Relaxed structures from a DFT study of an adlayer of vtms on Al-terminated θ-CuAl2(001)

They can include metastable forms and reference structures, such as a clean host or a free molecule. Learned potentials proposed many of the starting structures, and made any amorphous part.

A slab (Al64C40Cu24H96Si8), relaxed in rev-vdW-DF2 with the first 48 atoms held:
232
Lattice="12.0884 0 0 0 12.0884 0 0 0 27.5" pbc="T T F"
Al 3.979 0.957 6
Al 10.023 0.957 6
Al 0.957 2.065 6
Al 7.001 2.065 6
Al 5.088 3.979 6
Al 11.132 3.979 6
Al 2.065 5.088 6
Al 8.11 5.088 6
Al 3.979 7.001 6
Al 10.023 7.001 6
Al 0.957 8.11 6
Al 7.001 8.11 6
Al 5.088 10.023 6
Al 11.132 10.023 6
Al 2.065 11.132 6
Al 8.11 11.132 6
Cu 0 0 7.218
Cu 6.044 0 7.218
Cu 3.022 3.022 7.218
Cu 9.066 3.022 7.218
Cu 0 6.044 7.218
Cu 6.044 6.044 7.218
Cu 3.022 9.066 7.218
Cu 9.066 9.066 7.218
Al 2.065 0.957 8.435
Al 8.11 0.957 8.435
Al 5.088 2.065 8.435
Al 11.132 2.065 8.435
Al 0.957 3.979 8.435
Al 7.001 3.979 8.435
Al 3.979 5.088 8.435
Al 10.023 5.088 8.435
Al 2.065 7.001 8.435
Al 8.11 7.001 8.435
Al 5.088 8.11 8.435
Al 11.132 8.11 8.435
Al 0.957 10.023 8.435
Al 7.001 10.023 8.435
Al 3.979 11.132 8.435
Al 10.023 11.132 8.435
Cu 0 0 9.653
Cu 6.044 0 9.653
Cu 3.022 3.022 9.653
Cu 9.066 3.022 9.653
Cu 0 6.044 9.653
Cu 6.044 6.044 9.653
Cu 3.022 9.066 9.653
Cu 9.066 9.066 9.653
Al 0.907 2.119 10.73
Al 11.18 3.936 10.735
Al 11.194 9.975 10.706
Al 6.92 2.151 10.776
Al 5.095 4.002 10.826
Al 2.117 5.106 10.778
Al 8.123 5.082 10.753
Al 0.904 8.134 10.788
Al 6.913 8.212 10.767
Al 5.077 10.04 10.827
Al 8.142 11.124 10.769
Al 4.038 1.025 10.95
Al 10.093 1.023 10.861
Al 10.142 7.043 10.867
Al 4.067 7.107 10.925
Al 2.049 11.146 10.863
Cu 12.073 0.127 12.117
Cu 2.872 3.032 12.124
Cu 9.082 2.974 12.112
Cu 0.065 5.969 12.113
Cu 9.177 9.015 12.12
Cu 6.026 0.017 12.167
Cu 6.007 6.114 12.175
Cu 2.82 9.111 12.157
Al 8.179 6.93 12.738
Al 8.163 0.883 12.782
Al 10.04 5.034 12.825
Al 2.157 6.859 12.821
Al 2.076 0.919 12.922
Al 10.05 11.1 12.874
Al 3.964 11.066 13.048
Al 4.054 4.929 13.107
Al 7.143 4.041 13.242
Al 7.226 10.077 13.254
Al 1.07 4.064 13.518
Al 11.163 7.88 13.539
Al 0.602 10.318 13.48
Al 10.992 1.813 13.677
Al 4.532 8.153 13.734
Al 4.505 2.153 13.79
C 9.314 6.027 14.461
C 9.266 12.078 14.489
H 8.44 0.733 14.608
H 11.031 4.481 14.599
H 8.457 6.73 14.563
H 5.08 10.887 14.646
C 3.102 0.138 14.719
C 3.022 6.13 14.652
H 1.524 8.331 14.732
C 11.472 3.484 14.789
C 4.942 3.915 14.786
H 2.02 6.571 14.825
C 5.202 9.782 14.753
H 2.064 0.474 14.939
H 4.892 5.015 14.85
C 0.527 8.769 14.907
H 8.784 11.198 14.946
H 8.895 5.167 15.019
H 6.789 6.327 14.955
H 6.786 0.291 15.121
H 8.694 2.61 15.116
C 6.406 3.638 15.136
H 2.805 5.127 15.077
C 10.434 6.794 15.127
H 8.993 9.08 15.054
H 3.041 11.193 15.119
C 6.67 9.639 15.176
C 10.408 0.608 15.295
H 6.548 2.554 15.264
H 11.302 6.132 15.288
H 6.928 8.574 15.268
H 5.047 0.416 15.442
H 10.695 3.022 15.409
H 5.003 6.396 15.369
C 4.076 6.968 15.375
H 11.198 11.938 15.405
C 4.129 1.007 15.455
C 0.703 3.669 15.524
C 0.628 10.156 15.527
H 1.689 10.426 15.505
H 1.215 2.691 15.57
H 4.238 3.61 15.572
H 12.072 8.088 15.558
H 4.517 9.548 15.575
H 10.455 9.903 15.622
H 2.912 9.227 15.87
C 6.988 6.351 16.036
C 9.565 9.349 15.95
C 7.037 0.24 16.188
C 8.832 2.791 16.191
H 8.011 6.645 16.238
H 0.99 6.685 16.243
H 8.095 0.423 16.327
H 0.753 0.83 16.308
H 9.112 3.833 16.305
H 6.355 7.113 16.462
H 2.897 3.687 16.636
H 8.961 10.012 16.568
H 6.504 1.022 16.709
H 7.868 2.652 16.672
Si 6.624 4.685 16.769
H 10.169 5.343 16.811
H 2.421 5.798 16.817
Si 10.056 7.761 16.769
Si 6.676 10.63 16.825
H 2.243 12.073 16.811
C 2.792 8.958 16.918
H 4.178 11.122 16.858
Si 9.886 1.464 16.969
H 1.795 8.532 16.997
C 1.222 0.237 17.102
H 4.147 5.191 17.067
C 1.397 6.085 17.056
Si 0.476 4.522 17.274
Si 3.916 7.56 17.293
Si 3.97 1.511 17.397
H 1.853 2.503 17.417
C 2.837 2.96 17.444
Si 0.389 10.706 17.37
H 6.3 8.541 17.476
H 2.844 9.844 17.532
C 4.979 10.865 17.548
H 10.042 11.386 17.473
H 0.073 2.364 17.633
C 10.753 4.832 17.576
C 5.002 4.867 17.655
H 0.326 8.334 17.685
H 6.349 2.523 17.752
H 10.282 3.879 17.765
H 1.282 0.809 18.016
H 1.409 6.666 17.964
C 11.48 7.871 17.987
C 11.287 1.928 18.103
H 7.816 7.328 18.06
C 5.557 8.029 18.082
C 10.772 10.873 18.094
H 4.716 3.965 18.172
C 8.88 7.42 18.227
H 4.619 10.111 18.236
H 5.186 11.727 18.179
C 5.581 1.968 18.284
H 11.709 6.873 18.35
H 10.35 9.902 18.335
H 7.832 0.67 18.423
H 2.949 3.459 18.405
C 7.607 4.513 18.399
H 8.69 4.482 18.351
C 8.808 1.122 18.535
H 10.674 5.388 18.513
H 5.19 5.586 18.452
H 6.033 7.138 18.501
C 7.538 10.377 18.515
H 11.605 1.031 18.636
H 8.593 10.62 18.591
H 6.062 1.087 18.718
H 9.217 6.56 18.811
H 8.653 2.147 18.907
H 10.902 2.6 18.874
H 9.035 8.302 18.863
H 11.109 8.407 18.862
H 5.316 8.658 18.947
H 7.383 9.38 18.924
H 2.912 11.732 18.944
C 3.326 0.645 19.023
H 7.26 3.664 18.995
H 7.331 5.413 18.968
C 3.285 6.921 19.026
H 10.876 11.402 19.048
H 5.263 2.571 19.15
H 3.002 5.87 19.091
C 1.112 10.19 19.114
C 0.873 4.125 19.152
H 2.152 9.872 19.234
H 7.005 11.068 19.189
H 9.35 0.581 19.318
H 1.037 3.082 19.438
H 2.428 7.529 19.359
H 2.559 1.293 19.48
H 1.74 4.701 19.497
H 0.489 9.436 19.607
H 4.159 0.589 19.74
H 0.009 4.484 19.736
H 0.992 11.118 19.698
H 4.089 7.075 19.762

A slab (Al64C40Cu24H96Si8), relaxed in rev-vdW-DF2 with the first 48 atoms held:
232
Lattice="12.0884 0 0 0 12.0884 0 0 0 27.5" pbc="T T F"
Al 3.979 0.957 6
Al 10.023 0.957 6
Al 0.957 2.065 6
Al 7.001 2.065 6
Al 5.088 3.979 6
Al 11.132 3.979 6
Al 2.065 5.088 6
Al 8.11 5.088 6
Al 3.979 7.001 6
Al 10.023 7.001 6
Al 0.957 8.11 6
Al 7.001 8.11 6
Al 5.088 10.023 6
Al 11.132 10.023 6
Al 2.065 11.132 6
Al 8.11 11.132 6
Cu 0 0 7.218
Cu 6.044 0 7.218
Cu 3.022 3.022 7.218
Cu 9.066 3.022 7.218
Cu 0 6.044 7.218
Cu 6.044 6.044 7.218
Cu 3.022 9.066 7.218
Cu 9.066 9.066 7.218
Al 2.065 0.957 8.435
Al 8.11 0.957 8.435
Al 5.088 2.065 8.435
Al 11.132 2.065 8.435
Al 0.957 3.979 8.435
Al 7.001 3.979 8.435
Al 3.979 5.088 8.435
Al 10.023 5.088 8.435
Al 2.065 7.001 8.435
Al 8.11 7.001 8.435
Al 5.088 8.11 8.435
Al 11.132 8.11 8.435
Al 0.957 10.023 8.435
Al 7.001 10.023 8.435
Al 3.979 11.132 8.435
Al 10.023 11.132 8.435
Cu 0 0 9.653
Cu 6.044 0 9.653
Cu 3.022 3.022 9.653
Cu 9.066 3.022 9.653
Cu 0 6.044 9.653
Cu 6.044 6.044 9.653
Cu 3.022 9.066 9.653
Cu 9.066 9.066 9.653
Al 11.188 3.946 10.741
Al 11.187 9.99 10.741
Al 0.898 2.101 10.77
Al 6.92 2.157 10.773
Al 5.095 3.996 10.808
Al 2.096 5.098 10.804
Al 8.124 5.105 10.765
Al 0.898 8.146 10.769
Al 6.919 8.201 10.773
Al 5.095 10.041 10.807
Al 2.096 11.141 10.804
Al 8.124 11.149 10.764
Al 4.053 1.018 10.923
Al 10.13 1.031 10.881
Al 4.053 7.061 10.923
Al 10.129 7.075 10.881
Cu 2.888 3.002 12.125
Cu 9.072 2.989 12.102
Cu 0.049 6.041 12.128
Cu 2.89 9.047 12.124
Cu 9.07 9.034 12.102
Cu 0.05 12.084 12.128
Cu 6.025 0.047 12.184
Cu 6.026 6.089 12.184
Al 8.161 0.908 12.802
Al 10.026 5.065 12.811
Al 8.161 6.951 12.802
Al 10.024 11.109 12.809
Al 2.141 0.838 12.865
Al 2.139 6.885 12.865
Al 4.05 4.913 13.078
Al 4.056 10.954 13.083
Al 7.189 4.046 13.302
Al 7.186 10.093 13.302
Al 1.074 4.055 13.462
Al 1.079 10.098 13.464
Al 10.983 1.862 13.584
Al 10.983 7.91 13.581
Al 4.63 2.06 13.71
Al 4.633 8.1 13.708
H 11.057 4.638 14.429
H 11.065 10.685 14.419
C 9.361 6.036 14.515
C 9.36 12.077 14.515
C 11.344 3.598 14.65
C 3.116 6.143 14.649
C 11.344 9.645 14.647
C 3.115 0.1 14.651
H 8.495 0.672 14.66
C 5.023 3.817 14.749
H 4.978 4.923 14.732
H 8.497 6.72 14.66
H 4.967 10.966 14.748
H 2.153 0.631 14.837
H 2.153 6.673 14.836
C 5.021 9.86 14.75
H 8.963 5.126 15.009
H 8.961 11.166 15.008
H 6.878 0.2 15.125
H 2.842 5.159 15.09
H 6.88 6.244 15.124
H 2.841 11.204 15.092
H 8.717 2.635 15.233
H 10.491 3.229 15.224
C 6.47 3.586 15.191
H 8.719 8.684 15.234
H 10.486 9.284 15.22
C 6.47 9.632 15.19
C 10.492 0.701 15.26
H 6.641 2.502 15.277
C 10.494 6.75 15.258
H 6.644 8.548 15.275
H 11.338 0.015 15.371
H 5.119 0.26 15.367
C 4.224 0.879 15.369
C 0.562 3.652 15.421
H 11.342 6.064 15.367
H 5.119 6.301 15.368
C 4.225 6.921 15.369
C 0.56 9.697 15.423
H 0.894 2.607 15.487
H 4.294 3.574 15.527
H 0.887 8.65 15.491
H 4.294 9.602 15.525
H 2.687 2.806 15.695
H 2.682 8.839 15.693
H 0.857 0.718 16.118
H 0.86 6.761 16.117
C 7.072 0.175 16.204
C 7.073 6.219 16.203
C 8.894 2.8 16.305
C 8.896 8.848 16.306
H 8.132 0.304 16.399
H 9.141 3.849 16.443
H 8.133 6.35 16.399
H 9.142 9.897 16.446
H 6.554 1.007 16.653
H 2.347 5.957 16.694
H 6.554 7.051 16.651
H 2.345 12.005 16.696
H 7.953 2.61 16.812
C 2.809 2.836 16.777
H 7.955 8.656 16.813
C 2.808 8.877 16.774
C 1.297 0.112 16.916
Si 6.594 4.564 16.877
C 1.3 6.155 16.914
Si 6.592 10.609 16.878
Si 10.004 1.472 16.989
H 4.163 5.212 17.041
Si 10.007 7.519 16.988
H 4.16 11.257 17.039
H 2.975 3.861 17.08
H 10.197 5.28 17.118
H 2.976 9.903 17.068
H 10.197 11.324 17.127
H 1.874 2.502 17.218
Si 0.519 4.51 17.174
H 1.874 8.546 17.22
Si 0.519 10.555 17.175
Si 3.99 1.509 17.257
Si 3.99 7.551 17.256
H 6.365 2.468 17.615
H 6.363 8.513 17.61
H 0.233 2.267 17.709
C 4.936 4.818 17.7
H 0.237 8.31 17.71
C 4.933 10.863 17.699
H 1.281 0.665 17.841
C 10.861 4.729 17.788
H 1.284 6.708 17.84
C 10.862 10.773 17.795
H 10.377 3.784 17.988
H 10.378 9.829 17.999
C 11.434 1.823 18.143
C 11.437 7.866 18.143
C 5.581 1.958 18.164
H 4.522 3.973 18.235
C 5.58 8.003 18.161
H 4.517 10.018 18.233
H 7.902 0.751 18.409
H 8.641 4.536 18.444
H 7.904 6.799 18.406
H 8.637 10.582 18.446
C 8.939 1.04 18.542
C 7.575 4.326 18.507
H 5.149 5.558 18.473
C 8.941 7.086 18.54
C 7.573 10.369 18.508
H 5.145 11.602 18.472
H 11.718 0.88 18.611
H 6.027 1.056 18.593
H 11.721 6.921 18.608
H 6.028 7.102 18.59
H 10.914 5.249 18.749
H 10.919 11.294 18.756
C 3.243 0.878 18.942
C 1.268 4.121 18.926
C 3.244 6.919 18.942
C 1.273 10.164 18.924
H 8.932 2.026 19.037
H 11.075 2.455 18.961
H 5.305 2.579 19.025
H 7.449 3.343 18.964
H 2.36 4.056 18.989
H 2.807 5.927 18.983
H 8.937 8.07 19.036
H 11.081 8.496 18.962
H 5.305 8.625 19.022
H 7.449 9.384 18.962
H 2.365 10.102 18.983
H 2.804 11.974 18.983
H 9.409 0.344 19.244
H 7.144 5.05 19.216
H 9.409 6.388 19.24
H 7.139 11.09 19.219
H 2.477 1.602 19.262
H 2.477 7.643 19.262
H 0.861 3.233 19.42
H 0.872 9.273 19.418
H 0.958 4.986 19.537
H 0.963 11.027 19.539
H 4.035 0.9 19.706
H 4.037 6.944 19.705

A slab (Al64C40Cu24H96Si8), relaxed in rev-vdW-DF2 with the first 48 atoms held:
232
Lattice="12.0884 0 0 0 12.0884 0 0 0 27.5" pbc="T T F"
Al 3.979 0.957 6
Al 10.023 0.957 6
Al 0.957 2.065 6
Al 7.001 2.065 6
Al 5.088 3.979 6
Al 11.132 3.979 6
Al 2.065 5.088 6
Al 8.11 5.088 6
Al 3.979 7.001 6
Al 10.023 7.001 6
Al 0.957 8.11 6
Al 7.001 8.11 6
Al 5.088 10.023 6
Al 11.132 10.023 6
Al 2.065 11.132 6
Al 8.11 11.132 6
Cu 0 0 7.218
Cu 6.044 0 7.218
Cu 3.022 3.022 7.218
Cu 9.066 3.022 7.218
Cu 0 6.044 7.218
Cu 6.044 6.044 7.218
Cu 3.022 9.066 7.218
Cu 9.066 9.066 7.218
Al 2.065 0.957 8.435
Al 8.11 0.957 8.435
Al 5.088 2.065 8.435
Al 11.132 2.065 8.435
Al 0.957 3.979 8.435
Al 7.001 3.979 8.435
Al 3.979 5.088 8.435
Al 10.023 5.088 8.435
Al 2.065 7.001 8.435
Al 8.11 7.001 8.435
Al 5.088 8.11 8.435
Al 11.132 8.11 8.435
Al 0.957 10.023 8.435
Al 7.001 10.023 8.435
Al 3.979 11.132 8.435
Al 10.023 11.132 8.435
Cu 0 0 9.653
Cu 6.044 0 9.653
Cu 3.022 3.022 9.653
Cu 9.066 3.022 9.653
Cu 0 6.044 9.653
Cu 6.044 6.044 9.653
Cu 3.022 9.066 9.653
Cu 9.066 9.066 9.653
Al 0.903 2.126 10.731
Al 6.947 2.126 10.73
Al 0.903 8.17 10.73
Al 6.948 8.169 10.731
Al 5.135 3.959 10.783
Al 11.179 3.958 10.784
Al 2.054 5.106 10.811
Al 8.097 5.105 10.813
Al 5.136 10.001 10.78
Al 11.18 10.002 10.78
Al 2.058 11.152 10.807
Al 8.104 11.153 10.806
Al 4.084 1.057 10.909
Al 10.129 1.057 10.91
Al 4.08 7.101 10.909
Al 10.124 7.1 10.909
Cu 3.032 3.011 12.123
Cu 9.075 3.01 12.124
Cu 3.029 9.055 12.122
Cu 9.074 9.054 12.122
Cu 0.038 6.035 12.161
Cu 6.082 6.037 12.161
Cu 0.044 12.076 12.159
Cu 6.088 12.073 12.158
Al 3.899 5.149 12.807
Al 9.944 5.147 12.809
Al 3.906 11.189 12.807
Al 9.95 11.189 12.806
Al 2.069 0.979 12.893
Al 8.112 0.979 12.893
Al 2.062 7.026 12.896
Al 8.108 7.025 12.896
Al 1.184 3.926 13.492
Al 7.229 3.918 13.497
Al 1.188 9.977 13.491
Al 7.231 9.98 13.485
Al 4.955 1.766 13.684
Al 10.997 1.762 13.692
Al 4.943 7.801 13.705
Al 10.988 7.806 13.699
H 5.215 4.56 14.136
H 11.247 4.553 14.142
H 5.187 10.591 14.145
H 11.24 10.597 14.139
C 3.248 0.013 14.567
C 9.29 0.009 14.567
C 11.325 3.546 14.607
C 5.286 3.551 14.6
C 3.235 6.049 14.572
C 9.282 6.053 14.573
C 5.267 9.585 14.614
C 11.314 9.591 14.609
H 2.381 0.689 14.757
H 8.424 0.688 14.756
H 2.369 6.729 14.759
H 8.415 6.729 14.761
H 2.824 5.107 14.994
H 8.875 5.109 14.998
H 2.846 11.158 14.996
H 8.884 11.154 14.994
H 4.344 3.454 15.148
H 10.391 3.449 15.168
H 4.344 9.501 15.194
H 10.385 9.506 15.18
H 0.875 0.114 15.362
H 6.921 0.115 15.362
C 4.405 0.638 15.352
C 10.446 0.631 15.357
H 2.743 2.584 15.449
C 0.522 3.512 15.42
C 6.563 3.511 15.425
H 11.194 5.894 15.444
H 0.864 6.162 15.373
H 6.908 6.15 15.367
C 4.39 6.666 15.368
C 10.438 6.673 15.364
H 2.732 8.612 15.45
H 8.781 8.618 15.449
C 0.517 9.557 15.412
C 6.564 9.555 15.407
H 5.163 11.95 15.431
H 11.203 11.942 15.436
H 0.785 2.453 15.543
H 6.819 2.451 15.549
H 8.78 2.572 15.45
H 5.143 5.885 15.451
H 0.777 8.498 15.534
H 6.83 8.497 15.527
C 1.122 0.076 16.425
C 7.167 0.074 16.425
C 1.114 6.12 16.435
C 7.153 6.119 16.43
C 2.971 2.785 16.501
C 9.005 2.774 16.503
C 2.944 8.808 16.506
C 8.995 8.815 16.504
H 2.203 0.055 16.558
H 8.248 0.055 16.559
H 3.258 3.829 16.584
H 9.286 3.819 16.587
H 2.195 6.099 16.564
H 8.234 6.103 16.564
H 3.215 9.855 16.598
H 9.269 9.861 16.597
H 0.755 0.977 16.884
H 6.797 0.973 16.886
H 0.747 7.019 16.899
H 6.78 7.022 16.883
H 2.015 8.665 17.049
H 8.067 8.673 17.049
Si 4.045 1.416 17.136
Si 10.085 1.409 17.14
H 8.08 2.642 17.056
H 2.046 2.659 17.056
Si 0.518 4.498 17.09
Si 6.56 4.499 17.095
Si 4.027 7.45 17.147
Si 10.076 7.453 17.145
Si 0.521 10.544 17.083
Si 6.566 10.541 17.078
H 4.133 11.23 17.338
H 4.129 5.189 17.39
H 10.173 5.185 17.366
H 10.176 11.232 17.355
H 0.322 2.289 17.892
H 6.373 2.288 17.898
C 10.94 4.656 17.934
H 0.312 8.337 17.899
H 6.353 8.337 17.889
C 4.896 10.701 17.911
C 10.942 10.702 17.923
C 4.899 4.657 17.951
H 4.474 3.702 18.232
H 10.517 3.701 18.216
H 4.47 9.746 18.191
H 10.517 9.746 18.202
C 5.523 1.736 18.285
C 11.563 1.737 18.285
C 5.507 7.785 18.288
C 11.553 7.785 18.292
H 1.95 0.703 18.569
H 7.994 0.692 18.576
H 2.588 4.327 18.632
H 8.638 4.32 18.627
H 1.94 6.737 18.59
H 7.983 6.741 18.578
H 2.59 10.368 18.626
H 8.631 10.369 18.628
H 5.9 0.783 18.663
H 11.944 0.787 18.665
C 2.996 0.97 18.699
C 9.037 0.966 18.705
C 1.507 4.213 18.712
C 7.556 4.215 18.711
H 5.89 6.837 18.672
H 11.932 6.835 18.676
C 2.984 7.011 18.717
C 9.028 7.011 18.709
C 1.508 10.262 18.705
C 7.549 10.258 18.704
H 5.058 11.24 18.849
H 5.074 5.193 18.889
H 11.108 5.195 18.872
H 11.107 11.238 18.863
H 3.008 1.942 19.221
H 9.044 1.94 19.223
H 5.154 2.277 19.166
H 11.194 2.282 19.163
H 1.297 3.263 19.211
H 7.34 3.267 19.216
H 2.992 7.986 19.231
H 9.037 7.984 19.227
H 5.14 8.335 19.164
H 11.182 8.332 19.169
H 1.291 9.315 19.21
H 7.335 9.309 19.206
H 3.459 0.244 19.375
H 9.505 0.245 19.383
H 1.151 5.001 19.395
H 7.208 5.007 19.392
H 3.453 6.292 19.396
H 9.493 6.288 19.387
H 7.192 11.049 19.384
H 1.157 11.056 19.383
